Relaxed structures: LaOI on CdI2

In the stack, the two sheets are strained by up to about 3% to share a cell.

The stack (Cd12I46La22O22), relaxed in r2SCAN+rVV10:
102
Lattice="12.9226 0 0 -4.0866 14.5651 0 0 0 27.4834" pbc="T T F"
I 2.171 1.215 7.002
I 6.481 1.217 6.998
I 10.789 1.213 7.002
I 0.073 4.855 7.005
I 4.379 4.855 7.004
I 8.689 4.856 7.002
I -2.025 8.495 7.001
I 2.282 8.494 7.004
I 6.588 8.495 7.002
I 0.187 12.138 6.997
I 4.493 12.136 7.001
I 8.798 12.137 7
Cd 4.31 0.001 8.722
Cd 8.614 0 8.724
Cd 12.921 0 8.726
Cd 2.208 3.641 8.729
Cd 6.518 3.641 8.726
Cd 10.822 3.64 8.727
Cd 0.108 7.282 8.728
Cd 4.419 7.283 8.73
Cd 8.727 7.282 8.728
Cd -1.986 10.924 8.723
Cd 2.319 10.923 8.724
Cd 6.627 10.925 8.727
I 4.351 2.417 10.449
I 8.666 2.433 10.446
I 0.139 9.721 10.442
I 8.747 9.705 10.443
I -1.954 13.339 10.429
I 2.363 13.362 10.427
I 0.043 2.427 10.467
I 2.245 6.069 10.473
I 6.549 6.065 10.461
I 10.862 6.074 10.46
I 4.448 9.711 10.465
I 6.665 13.352 10.458
I 11.282 0.834 14.296
I 7.376 2.152 14.312
I 3.486 3.49 14.312
I -0.401 4.803 14.296
I 8.626 6.129 14.297
I 4.728 7.452 14.295
I 0.839 8.766 14.318
I 9.873 10.106 14.316
I 5.965 11.423 14.297
I 2.062 12.738 14.333
I -1.826 14.086 14.331
La 4.823 0.833 16.207
La 0.927 2.157 16.204
La 9.955 3.481 16.204
La 6.058 4.805 16.203
La 2.162 6.128 16.203
La -1.733 7.452 16.205
La 7.292 8.776 16.203
La 3.398 10.1 16.208
La -0.497 11.424 16.208
La 8.528 12.749 16.207
La 4.633 14.073 16.205
O 0.309 0.171 17.395
O 6.773 0.17 17.403
O 2.875 1.495 17.402
O 9.337 1.494 17.392
O 5.441 2.818 17.393
O 11.902 2.818 17.399
O 1.543 4.143 17.394
O 8.006 4.143 17.399
O 4.11 5.467 17.4
O 10.571 5.466 17.392
O 0.214 6.789 17.401
O 6.676 6.79 17.391
O 2.78 8.115 17.393
O 9.239 8.115 17.399
O -1.116 9.438 17.394
O 5.346 9.438 17.4
O 1.449 10.761 17.405
O 7.91 10.762 17.394
O -2.447 12.087 17.401
O 4.017 12.087 17.393
O 0.12 13.411 17.395
O 6.581 13.411 17.399
La 11.285 0.832 18.589
La 7.389 2.157 18.589
La 3.492 3.48 18.588
La -0.403 4.805 18.589
La 8.623 6.128 18.588
La 4.727 7.452 18.588
La 0.832 8.776 18.589
La 9.859 10.101 18.589
La 5.963 11.425 18.589
La 2.067 12.749 18.588
La -1.828 14.074 18.589
I 4.823 0.832 20.487
I 0.927 2.156 20.487
I 9.954 3.481 20.487
I 6.058 4.805 20.487
I 2.162 6.128 20.487
I -1.733 7.453 20.487
I 7.293 8.776 20.487
I 3.398 10.101 20.487
I -0.498 11.425 20.488
I 8.529 12.749 20.487
I 4.632 14.073 20.487
